Relaxed structures: CdS0.1875Se0.8125/InAs0.125P0.75Sb0.125 on GaSb(110)

Each layer is strained to the substrate's lattice, and an alloy is one quasirandom cell.

Bulk InAs0.125P0.75Sb0.125, strained in its (110) plane (2 As, 16 In, 12 P and 2 Sb atoms), relaxed in r2SCAN+rVV10:
32
Lattice="8.6394 0 0 0 12.218 0 0 0 8.3585" pbc="T T T"
In 8.624 5.945 0.938
In 4.363 0.056 1.02
P 2.192 4.569 1.019
P 6.451 4.572 1.018
In 4.344 6.068 1.031
As 2.188 10.731 0.993
P 6.446 10.732 1.013
In 8.591 12.206 1.006
In 2.315 9.106 3.038
P 4.348 1.592 3.116
As 8.613 1.595 3.117
In 2.204 3.078 3.136
In 6.438 3.115 3.123
P 4.374 7.594 3.12
Sb 8.614 7.623 3.127
In 6.357 9.272 3.136
In 4.437 0.136 5.244
In 4.33 6.087 5.239
In 8.5 0.066 5.265
P 2.192 4.57 5.254
P 6.452 4.571 5.253
In 8.636 5.966 5.342
Sb 2.179 10.737 5.253
P 6.438 10.734 5.262
P 4.346 1.599 7.332
P 8.611 1.59 7.333
In 2.179 3.015 7.315
In 6.461 3.05 7.328
P 4.348 7.6 7.328
P 8.599 7.587 7.333
In 6.463 9.137 7.321
In 2.156 8.97 7.385

A superlattice of the two layers (4 As, 32 Cd, 32 In, 24 P, 6 S, 4 Sb and 26 Se atoms), relaxed in r2SCAN:
128
Lattice="8.6394 0 0 0 12.218 0 0 0 33.7575" pbc="T T T"
Cd 4.261 6.03 0.935
Cd 4.313 12.199 0.906
Cd 0.004 0.08 0.954
S 2.134 4.512 1.007
Se 6.505 10.634 1.023
Se 6.5 4.545 1.099
Cd 0.053 6.111 1.055
Se 2.131 10.625 1.101
S 0.021 1.448 3.144
Se 4.299 1.446 3.137
Cd 2.104 2.955 3.081
Se 4.309 7.538 3.138
Cd 6.536 8.998 3.147
Cd 6.536 2.867 3.172
S 0.008 7.543 3.19
Cd 2.101 9.013 3.22
Cd 0.001 12.196 5.239
Se 2.139 4.487 5.252
Se 6.496 4.491 5.266
Cd 4.317 5.997 5.283
Cd 8.638 6.052 5.258
Se 2.139 10.627 5.302
Se 6.499 10.612 5.261
Cd 4.317 12.13 5.29
Se 0.011 1.464 7.44
Se 4.304 1.467 7.444
Cd 6.482 2.979 7.437
Se 0.004 7.534 7.449
Se 4.315 7.528 7.45
Cd 2.157 9.074 7.438
Cd 6.483 9.076 7.432
Cd 2.151 3.032 7.477
S 2.138 4.495 9.582
Se 6.494 4.505 9.595
Cd 4.257 5.943 9.588
Cd 0.056 5.997 9.61
Se 2.141 10.619 9.58
Se 6.499 10.605 9.597
Cd 4.324 12.117 9.584
Cd 8.636 12.179 9.625
Cd 2.103 2.965 11.643
S 0.015 1.468 11.696
Se 4.305 1.469 11.714
Cd 6.537 2.902 11.702
S 0.007 7.533 11.661
Se 4.313 7.532 11.712
Cd 2.101 9 11.668
Cd 6.539 8.993 11.707
Cd 8.638 6.062 13.737
Se 2.131 4.484 13.825
Se 6.511 4.485 13.825
Cd 4.323 5.97 13.848
Se 2.125 10.604 13.767
Se 6.516 10.584 13.841
Cd 4.325 12.073 13.817
Cd 8.637 12.191 13.773
Se 4.326 1.48 15.946
Se 8.617 7.577 15.93
Se 0.001 1.476 15.986
Se 4.34 7.583 15.994
Cd 2.156 9.152 15.985
Cd 2.173 3.076 16.101
Cd 6.476 3.063 16.074
Cd 6.481 9.23 16.152
In 8.63 5.935 18.036
As 2.205 10.81 17.996
P 2.204 4.628 18.11
P 6.441 4.619 18.062
P 6.436 10.82 18.139
In 4.357 0.094 18.209
In 4.339 6.083 18.189
In 8.604 12.191 18.203
In 2.318 9.191 20.038
Sb 8.614 7.714 20.149
P 4.349 1.704 20.214
As 8.614 1.7 20.197
In 2.204 3.174 20.224
In 6.441 3.222 20.19
P 4.374 7.686 20.199
In 6.355 9.358 20.229
In 4.43 0.213 22.322
In 8.504 0.151 22.333
P 2.188 4.665 22.336
P 6.455 4.668 22.323
In 4.326 6.174 22.313
Sb 2.175 10.806 22.281
P 6.44 10.822 22.348
In 8.638 6.069 22.388
P 4.344 1.689 24.397
P 8.613 1.676 24.396
In 2.175 3.104 24.386
In 6.465 3.138 24.389
P 4.346 7.694 24.39
P 8.602 7.678 24.391
In 2.155 9.066 24.439
In 6.467 9.221 24.393
In 4.36 0.139 26.436
In 8.593 0.074 26.423
P 2.188 4.659 26.442
P 6.453 4.665 26.433
In 8.625 6.043 26.364
In 4.34 6.155 26.442
As 2.186 10.813 26.42
P 6.448 10.821 26.43
P 4.35 1.681 28.52
As 8.613 1.675 28.53
In 2.202 3.159 28.547
In 6.443 3.202 28.531
P 4.371 7.687 28.518
In 2.312 9.198 28.479
In 6.358 9.358 28.54
Sb 8.614 7.705 28.569
In 4.325 6.184 30.631
In 8.5 0.146 30.68
In 4.44 0.248 30.659
P 2.195 4.665 30.653
P 6.448 4.667 30.656
Sb 2.189 10.838 30.701
P 6.431 10.823 30.663
In 0 6.045 30.796
In 2.168 3.048 32.641
In 6.478 9.102 32.605
P 8.62 1.67 32.729
In 6.472 3.073 32.657
P 4.341 7.643 32.724
P 4.339 1.669 32.761
P 8.613 7.641 32.792
In 2.155 8.989 32.756
